Relaxed point defects in Al2CS (I-42d)

Each is one defect in a periodic cell, named by the atoms that it adds and removes. Nearby atoms may have rearranged, and its site needn't be the most stable one. Unless it was free, the lattice is the bulk crystal's, which may come from another functional.

Zn in place of one Al atom (Al31C16S16Zn, charge -1), relaxed in r2SCAN:
64
Lattice="-10.0302 0 0 0 -10.0302 0 -5.0151 -5.0151 9.6797" pbc="T T T"
C -5.004 -0.003 0
Zn -9.276 -8.778 1.209
Al -4.115 -8.779 1.206
Al -5.898 -6.281 1.181
Al -0.873 -6.265 1.216
Al -9.136 -3.763 1.206
Al -4.123 -3.763 1.206
Al -0.873 -1.26 1.196
Al -5.897 -1.243 1.23
S -7.483 -10.059 2.427
S -2.496 -10.031 2.423
C -5.005 -7.523 2.412
S -7.508 -5.013 2.418
S -2.515 -5.002 2.419
C -10.019 -2.511 2.419
C -5.001 -2.514 2.42
C -10.078 -7.454 2.478
Al -3.75 -11.652 3.625
Al -8.748 -11.637 3.608
Al -11.29 -8.383 3.641
Al -6.277 -8.429 3.598
Al -8.777 -6.638 3.628
Al -3.761 -6.636 3.627
Al -11.274 -3.391 3.627
Al -6.26 -3.394 3.624
C -12.528 -12.537 4.841
S -10.024 -10.029 4.833
S -5.002 -10.036 4.837
C -7.511 -7.53 4.827
S -10.031 -5.003 4.849
S -5.009 -5.015 4.845
C -7.514 -2.512 4.836
C -2.521 -7.515 4.855
Al -11.639 -11.28 6.046
Al -6.624 -11.291 6.042
Al -8.398 -8.782 6.035
Al -6.636 -6.277 6.038
Al -8.411 -3.759 6.039
Al -3.397 -8.779 6.052
Al -11.651 -6.264 6.052
Al -3.384 -3.757 6.057
S -10.025 -7.527 7.25
S -5.016 -7.538 7.246
C -7.537 -5.025 7.236
S -10.015 -12.534 7.254
S -5.008 -12.541 7.261
C -12.529 -10.028 7.253
C -7.513 -10.035 7.25
C -12.526 -5.011 7.264
Al -6.274 -14.19 8.449
Al -11.29 -14.143 8.491
Al -13.761 -10.93 8.481
Al -8.764 -10.918 8.465
Al -6.259 -9.15 8.464
Al -11.276 -9.148 8.467
Al -13.791 -5.902 8.464
Al -8.775 -5.905 8.464
C -5.061 -5.087 9.614
S -12.496 -12.512 9.658
S -7.511 -12.543 9.67
C -15.034 -10.031 9.673
C -10.015 -10.027 9.672
S -12.523 -7.529 9.676
S -7.53 -7.539 9.674

Zn in place of one Al atom (Al31C16S16Zn, charge +1), loosely relaxed in r2SCAN:
64
Lattice="-10.0302 0 0 0 -10.0302 0 -5.0151 -5.0151 9.6797" pbc="T T T"
C -10.03 -5.024 0.005
S -7.526 -2.513 0.016
S -2.507 -2.515 0.014
C -5.006 -0.013 0.014
Al -4.134 -8.787 1.219
Zn -9.082 -8.742 1.24
Al -5.897 -6.277 1.219
Al -0.921 -6.267 1.184
Al -9.154 -3.769 1.217
Al -4.118 -3.772 1.229
Al -5.897 -1.26 1.228
Al -0.905 -1.251 1.279
S -7.498 -10.073 2.435
S -2.52 -10.032 2.448
C -10.133 -7.511 2.448
C -5.012 -7.531 2.425
S -7.53 -5.038 2.419
S -2.518 -5.02 2.431
C -10.026 -2.518 2.437
C -5.015 -2.526 2.431
Al -8.764 -11.653 3.635
Al -6.255 -8.442 3.626
Al -8.75 -6.676 3.621
Al -3.773 -6.639 3.644
Al -11.281 -3.404 3.638
Al -6.271 -3.402 3.645
Al -3.766 -11.672 3.652
Al -11.328 -8.425 3.687
S -10.032 -10.033 4.848
C -7.512 -7.554 4.836
S -10.034 -5.057 4.819
C -7.524 -2.519 4.848
S -5.011 -10.043 4.863
C -2.539 -7.516 4.879
S -5.021 -5.024 4.853
C -12.533 -2.521 4.851
Al -6.633 -6.281 6.05
Al -8.417 -3.769 6.038
Al -11.649 -11.289 6.061
Al -6.632 -11.293 6.054
Al -8.411 -8.788 6.061
Al -3.407 -8.779 6.078
Al -11.645 -6.275 6.065
Al -3.394 -3.767 6.065
S -10.021 -12.545 7.249
C -7.549 -5.039 7.246
S -5.014 -12.547 7.27
C -12.54 -10.035 7.268
C -7.515 -10.035 7.264
S -10.026 -7.53 7.268
S -5.029 -7.502 7.299
C -12.518 -5.007 7.272
Al -6.313 -14.127 8.442
Al -11.257 -14.156 8.481
Al -13.782 -10.926 8.486
Al -8.773 -10.917 8.464
Al -6.266 -9.151 8.484
Al -11.289 -9.145 8.474
Al -13.749 -5.889 8.488
Al -8.779 -5.917 8.487
S -12.5 -12.53 9.646
C -5.106 -5.063 9.639
S -7.539 -12.546 9.678
C -10.027 -10.033 9.677

Zn in place of one Al atom (Al31C16S16Zn, atomic moments summing to 0.6 μB), loosely relaxed in r2SCAN:
64
Lattice="-10.0302 0 0 0 -10.0302 0 -5.0151 -5.0151 9.6797" pbc="T T T"
S -7.515 -2.506 0.002
Zn -9.112 -8.76 1.236
Al -4.128 -8.779 1.205
Al -5.89 -6.274 1.191
Al -0.902 -6.265 1.183
Al -9.144 -3.764 1.207
Al -4.12 -3.764 1.209
Al -5.886 -1.252 1.22
Al -0.902 -1.252 1.252
S -7.479 -10.073 2.431
S -2.512 -10.028 2.432
C -5.006 -7.523 2.413
S -7.518 -5.027 2.41
S -2.51 -5.011 2.416
C -10.021 -2.512 2.425
C -5.003 -2.519 2.421
C -10.111 -7.489 2.45
Al -3.761 -11.661 3.636
Al -8.755 -11.649 3.621
Al -6.257 -8.433 3.61
Al -8.757 -6.661 3.613
Al -3.766 -6.633 3.629
Al -11.279 -3.398 3.628
Al -6.263 -3.398 3.626
Al -11.316 -8.415 3.657
S -10.025 -10.029 4.832
C -7.508 -7.54 4.824
S -10.03 -5.036 4.819
S -5.012 -5.016 4.842
C -12.528 -2.51 4.84
C -7.514 -2.515 4.837
S -5.003 -10.033 4.851
C -2.527 -7.513 4.858
Al -11.646 -11.28 6.046
Al -6.629 -11.288 6.042
Al -8.401 -8.782 6.039
Al -6.635 -6.274 6.032
Al -8.413 -3.766 6.028
Al -3.385 -3.759 6.05
Al -3.397 -8.772 6.063
Al -11.647 -6.267 6.051
S -10.014 -12.536 7.24
C -7.538 -5.028 7.235
S -5.007 -12.54 7.26
C -12.532 -10.027 7.256
C -7.51 -10.029 7.251
S -10.023 -7.524 7.25
S -5.017 -7.5 7.279
C -12.515 -5.002 7.26
Al -6.303 -14.136 8.432
Al -11.265 -14.142 8.472
Al -13.77 -10.922 8.475
Al -8.77 -10.911 8.452
Al -11.278 -9.142 8.462
Al -6.262 -9.145 8.467
Al -13.751 -5.888 8.469
Al -8.777 -5.908 8.464
S -12.493 -12.518 9.645
C -5.094 -5.071 9.622
S -7.527 -12.54 9.667
C -15.037 -10.032 9.672
C -10.017 -10.025 9.667
S -7.518 -7.522 9.678
C -10.018 -5.019 9.677
